Relaxed structures: LaZnSi

In LaZnSi, one Zn atom in 8 was replaced by Li, Ag or Au. All runs used one cell of 24 atoms, in which the atoms and the lattice relaxed.

Li substituting for Zn in LaZnSi (P-6m2), 1 in 8, relaxed in r2SCAN:
{"group": "P-6m2", "cell": {"a": 8.463, "c": 8.778}, "sites": [["La", "2h", "1/3", "2/3", 0.2467], ["La", "6n", 0.3348, 0.1674, 0.2486], ["Li", "1a", 0, 0, 0], ["Si", "1e", "2/3", "1/3", 0], ["Si", "1f", "2/3", "1/3", 0.5], ["Si", "3j", 0.168, 0.336, 0], ["Si", "3k", 0.1661, 0.3322, 0.5], ["Zn", "1b", 0, 0, 0.5], ["Zn", "3j", 0.0019, 0.5009, 0], ["Zn", "3k", 0.0009, 0.5004, 0.5]]}

Li substituting for Zn in LaZnSi (P-6m2), 1 in 8, relaxed in PBEsol:
{"group": "P-6m2", "cell": {"a": 8.395, "c": 8.576}, "sites": [["La", "2h", "1/3", "2/3", 0.248], ["La", "6n", 0.3344, 0.1672, 0.2483], ["Li", "1a", 0, 0, 0], ["Si", "1e", "2/3", "1/3", 0], ["Si", "1f", "2/3", "1/3", 0.5], ["Si", "3j", 0.168, 0.3359, 0], ["Si", "3k", 0.1662, 0.3323, 0.5], ["Zn", "1b", 0, 0, 0.5], ["Zn", "3j", 0.0019, 0.5009, 0], ["Zn", "3k", 0.0005, 0.5002, 0.5]]}

Li substituting for Zn in LaZnSi (P-6m2), 1 in 8, relaxed in r2SCAN+SOC:
{"group": "P-6m2", "cell": {"a": 8.463, "c": 8.775}, "sites": [["La", "2h", "1/3", "2/3", 0.2469], ["La", "6n", 0.3349, 0.1675, 0.2485], ["Li", "1a", 0, 0, 0], ["Si", "1e", "2/3", "1/3", 0], ["Si", "1f", "2/3", "1/3", 0.5], ["Si", "3j", 0.1681, 0.3361, 0], ["Si", "3k", 0.1661, 0.3322, 0.5], ["Zn", "1b", 0, 0, 0.5], ["Zn", "3j", 0.0019, 0.501, 0], ["Zn", "3k", 0.0008, 0.5004, 0.5]]}

Li substituting for Zn in LaZnSi (P-6m2), 1 in 8, relaxed in HSE06:
{"group": "P-6m2", "cell": {"a": 8.501, "c": 8.717}, "sites": [["La", "2h", "1/3", "2/3", 0.2464], ["La", "6n", 0.3339, 0.167, 0.2485], ["Li", "1a", 0, 0, 0], ["Si", "1e", "2/3", "1/3", 0], ["Si", "1f", "2/3", "1/3", 0.5], ["Si", "3j", 0.1671, 0.3342, 0], ["Si", "3k", 0.1661, 0.3321, 0.5], ["Zn", "1b", 0, 0, 0.5], ["Zn", "3j", 0.002, 0.501, 0], ["Zn", "3k", 0.0008, 0.5004, 0.5]]}

Ag substituting for Zn in LaZnSi (P-6m2), 1 in 8, relaxed in r2SCAN:
{"group": "P-6m2", "cell": {"a": 8.467, "c": 8.812}, "sites": [["Ag", "1a", 0, 0, 0], ["La", "2h", "1/3", "2/3", 0.2485], ["La", "6n", 0.3341, 0.1671, 0.2492], ["Si", "1e", "2/3", "1/3", 0], ["Si", "1f", "2/3", "1/3", 0.5], ["Si", "3j", 0.1704, 0.3408, 0], ["Si", "3k", 0.1661, 0.3322, 0.5], ["Zn", "1b", 0, 0, 0.5], ["Zn", "3j", 0.0006, 0.5003, 0], ["Zn", "3k", 0.0005, 0.5002, 0.5]]}

Ag substituting for Zn in LaZnSi (P-6m2), 1 in 8, relaxed in PBEsol:
{"group": "P-6m2", "cell": {"a": 8.401, "c": 8.611}, "sites": [["Ag", "1a", 0, 0, 0], ["La", "2h", "1/3", "2/3", 0.2495], ["La", "6n", 0.3339, 0.1669, 0.249], ["Si", "1e", "2/3", "1/3", 0], ["Si", "1f", "2/3", "1/3", 0.5], ["Si", "3j", 0.1705, 0.341, 0], ["Si", "3k", 0.1662, 0.3323, 0.5], ["Zn", "1b", 0, 0, 0.5], ["Zn", "3j", 0.0003, 0.5001, 0], ["Zn", "3k", 0.0002, 0.5001, 0.5]]}

Ag substituting for Zn in LaZnSi (P-6m2), 1 in 8, relaxed in r2SCAN+SOC:
{"group": "P-6m2", "cell": {"a": 8.466, "c": 8.809}, "sites": [["Ag", "1a", 0, 0, 0], ["La", "2h", "1/3", "2/3", 0.2486], ["La", "6n", 0.3342, 0.1671, 0.2491], ["Si", "1e", "2/3", "1/3", 0], ["Si", "1f", "2/3", "1/3", 0.5], ["Si", "3j", 0.1704, 0.3409, 0], ["Si", "3k", 0.1661, 0.3322, 0.5], ["Zn", "1b", 0, 0, 0.5], ["Zn", "3j", 0.0006, 0.5003, 0], ["Zn", "3k", 0.0004, 0.5002, 0.5]]}

Ag substituting for Zn in LaZnSi (P-6m2), 1 in 8, relaxed in HSE06:
{"group": "P-6m2", "cell": {"a": 8.509, "c": 8.747}, "sites": [["Ag", "1a", 0, 0, 0], ["La", "2h", "1/3", "2/3", 0.248], ["La", "6n", 0.3339, 0.167, 0.2491], ["Si", "1e", "2/3", "1/3", 0], ["Si", "1f", "2/3", "1/3", 0.5], ["Si", "3j", 0.1699, 0.3398, 0], ["Si", "3k", 0.166, 0.3321, 0.5], ["Zn", "1b", 0, 0, 0.5], ["Zn", "3j", 0.0008, 0.5004, 0], ["Zn", "3k", 0.0005, 0.5002, 0.5]]}

Au substituting for Zn in LaZnSi (P-6m2), 1 in 8, relaxed in r2SCAN:
{"group": "P-6m2", "cell": {"a": 8.453, "c": 8.826}, "sites": [["Au", "1a", 0, 0, 0], ["La", "2h", "1/3", "2/3", 0.2494], ["La", "6n", 0.3327, 0.1663, 0.2487], ["Si", "1e", "2/3", "1/3", 0], ["Si", "1f", "2/3", "1/3", 0.5], ["Si", "3j", 0.1696, 0.3392, 0], ["Si", "3k", 0.1662, 0.3325, 0.5], ["Zn", "1b", 0, 0, 0.5], ["Zn", "3j", 0.0005, 0.5003, 0], ["Zn", "3k", 0.5001, 0.0001, 0.5]]}

Au substituting for Zn in LaZnSi (P-6m2), 1 in 8, relaxed in PBEsol:
{"group": "P-6m2", "cell": {"a": 8.392, "c": 8.621}, "sites": [["Au", "1a", 0, 0, 0], ["La", "2h", "1/3", "2/3", 0.2501], ["La", "6n", 0.3325, 0.1662, 0.2487], ["Si", "1e", "2/3", "1/3", 0], ["Si", "1f", "2/3", "1/3", 0.5], ["Si", "3j", 0.17, 0.34, 0], ["Si", "3k", 0.1663, 0.3327, 0.5], ["Zn", "1b", 0, 0, 0.5], ["Zn", "3j", 0.0001, 0.5001, 0], ["Zn", "3k", 0.5002, 0.0003, 0.5]]}

Au substituting for Zn in LaZnSi (P-6m2), 1 in 8, relaxed in r2SCAN+SOC:
{"group": "P-6m2", "cell": {"a": 8.449, "c": 8.824}, "sites": [["Au", "1a", 0, 0, 0], ["La", "2h", "1/3", "2/3", 0.2497], ["La", "6n", 0.3324, 0.1662, 0.2485], ["Si", "1e", "2/3", "1/3", 0], ["Si", "1f", "2/3", "1/3", 0.5], ["Si", "3j", 0.1694, 0.3388, 0], ["Si", "3k", 0.1663, 0.3326, 0.5], ["Zn", "1b", 0, 0, 0.5], ["Zn", "3j", 0.0006, 0.5003, 0], ["Zn", "3k", 0.5002, 0.0004, 0.5]]}

Au substituting for Zn in LaZnSi (P-6m2), 1 in 8, relaxed in HSE06:
{"group": "P-6m2", "cell": {"a": 8.492, "c": 8.762}, "sites": [["Au", "1a", 0, 0, 0], ["La", "2h", "1/3", "2/3", 0.2491], ["La", "6n", 0.3324, 0.1662, 0.2486], ["Si", "1e", "2/3", "1/3", 0], ["Si", "1f", "2/3", "1/3", 0.5], ["Si", "3j", 0.1689, 0.3378, 0], ["Si", "3k", 0.1663, 0.3326, 0.5], ["Zn", "1b", 0, 0, 0.5], ["Zn", "3j", 0.0008, 0.5004, 0], ["Zn", "3k", 0.5001, 0.0001, 0.5]]}
